Relaxed crystal structures

SrCa2Cl6 (Immm), relaxed in r2SCAN+rVV10:
{"group": "Immm", "cell": {"a": 4.792, "b": 14.294, "c": 6.769}, "sites": [["Sr", "2a", 0, 0, 0], ["Ca", "4g", 0, 0.332, 0], ["Cl", "4j", 0.5, 0, 0.2591], ["Cl", "8l", 0, 0.1703, 0.255]]}

SrCa2Cl6 (C2/c), relaxed in r2SCAN+rVV10:
{"group": "C2/c", "cell": {"a": 8.265, "b": 14.37, "c": 8.284, "beta": 109.5}, "sites": [["Sr", "4e", 0, 0.084, 0.25], ["Ca", "4e", 0, 0.4163, 0.25], ["Ca", "4e", 0, 0.7484, 0.25], ["Cl", "8f", 0.1267, 0.2519, 0.1221], ["Cl", "8f", 0.1162, 0.5839, 0.1218], ["Cl", "8f", 0.1319, 0.9134, 0.131]]}

BaCa2Cl6 (C2/c), relaxed in r2SCAN+rVV10:
{"group": "C2/c", "cell": {"a": 8.369, "b": 14.764, "c": 8.412, "beta": 109.69}, "sites": [["Ba", "4e", 0, 0.0838, 0.25], ["Ca", "4e", 0, 0.4153, 0.25], ["Ca", "4e", 0, 0.7459, 0.25], ["Cl", "8f", 0.1271, 0.2526, 0.1178], ["Cl", "8f", 0.1053, 0.5844, 0.1173], ["Cl", "8f", 0.1408, 0.909, 0.1403]]}

Ca2CdCl6 (C2/c), relaxed in r2SCAN+rVV10:
{"group": "C2/c", "cell": {"a": 7.988, "b": 15.563, "c": 7.929, "beta": 112.46}, "sites": [["Cd", "4e", 0, 0.0326, 0.25], ["Ca", "4e", 0, 0.4209, 0.25], ["Ca", "4e", 0, 0.7471, 0.25], ["Cl", "8f", 0.1312, 0.2861, 0.1176], ["Cl", "8f", 0.1575, 0.5672, 0.1561], ["Cl", "8f", 0.0667, 0.9, 0.0726]]}

SrCa2Cl6 (C2/c), relaxed in r2SCAN:
{"group": "C2/c", "cell": {"a": 8.311, "b": 14.461, "c": 8.334, "beta": 109.54}, "sites": [["Sr", "4e", 0, 0.0842, 0.25], ["Ca", "4e", 0, 0.4163, 0.25], ["Ca", "4e", 0, 0.7483, 0.25], ["Cl", "8f", 0.1266, 0.2518, 0.1222], ["Cl", "8f", 0.1162, 0.5839, 0.1218], ["Cl", "8f", 0.1318, 0.9136, 0.131]]}
